Relaxed point defects in ScNbP (Pnma)

Each is one defect in a periodic cell, named by the atoms that it adds and removes. Nearby atoms may have rearranged, and its site needn't be the most stable one. Unless it was free, the lattice is the bulk crystal's, which may come from another functional.

One interstitial F atom (FNb24P24Sc24), relaxed in LDA with the lattice free:
73
Lattice="6.7974 0 8.1644 -6.8236 10.5418 0.0217 -13.6996 21.0836 16.4158" pbc="T T T"
Sc 0.257 0.864 1.445
Sc -3.156 7.89 2.742
P -5.173 9.642 2.952
Nb -7.747 13.174 3.665
Nb 0.892 4.387 4.562
Nb -5.926 11.406 4.591
P -1.686 7.884 5.252
P -8.504 14.934 5.286
Sc -3.713 9.64 5.46
Sc -10.528 16.685 5.476
Sc -0.296 6.144 6.837
Sc -7.123 13.178 6.856
P 1.721 4.389 7.018
P -5.13 11.406 7.052
P -11.926 18.423 7.062
Nb -2.53 7.919 7.719
Nb -2.602 11.406 7.738
Nb -9.352 14.923 7.738
Nb 2.464 6.136 8.648
Nb -4.405 9.645 8.676
Nb -4.405 13.166 8.676
P 4.921 2.664 9.43
P -8.618 16.687 9.364
Sc 0.215 7.915 9.525
P -1.903 9.606 9.451
Sc -6.606 11.406 9.556
Sc -6.599 14.933 9.55
Sc 3.623 4.398 10.93
Sc -3.208 11.406 10.953
Sc -10.024 18.414 10.973
P 1.613 6.148 11.098
P -5.22 13.17 11.135
P -12.043 20.183 11.156
Nb -0.95 9.637 11.829
Nb -7.781 16.681 11.823
Nb -14.606 23.728 11.833
Nb 0.866 7.882 12.748
Nb -5.957 14.937 12.759
Nb -12.8 21.947 12.775
P -1.69 11.406 13.446
P -8.53 18.419 13.473
P -15.359 25.469 13.482
Sc -3.705 13.182 13.613
Sc -10.529 20.171 13.635
Sc -17.378 27.21 13.683
Sc -7.146 16.667 15.045
Sc -7.149 20.175 15.042
Sc -13.915 23.751 15.002
P -11.756 21.947 15.128
P -5.109 14.924 15.219
P -18.756 28.971 15.262
Nb -9.378 18.43 15.924
Nb -9.332 21.947 15.923
Nb -16.204 25.434 15.948
F -14.187 21.947 15.965
Nb -4.386 16.675 16.856
Nb -11.208 20.212 16.863
Nb -11.208 23.683 16.863
P -1.816 13.17 17.531
P -8.639 20.183 17.553
P -15.468 27.208 17.571
Sc -6.625 18.42 17.737
Sc -13.459 25.438 17.755
Sc -3.209 14.921 19.115
Sc -10.032 21.947 19.138
P -5.237 16.663 19.306
P -12.049 23.711 19.346
Nb -7.808 20.167 19.997
Nb -14.63 27.214 20.031
Nb -5.984 18.416 20.945
P -8.628 21.947 21.545
Sc -10.589 23.713 21.854
Sc -13.941 30.686 23.188
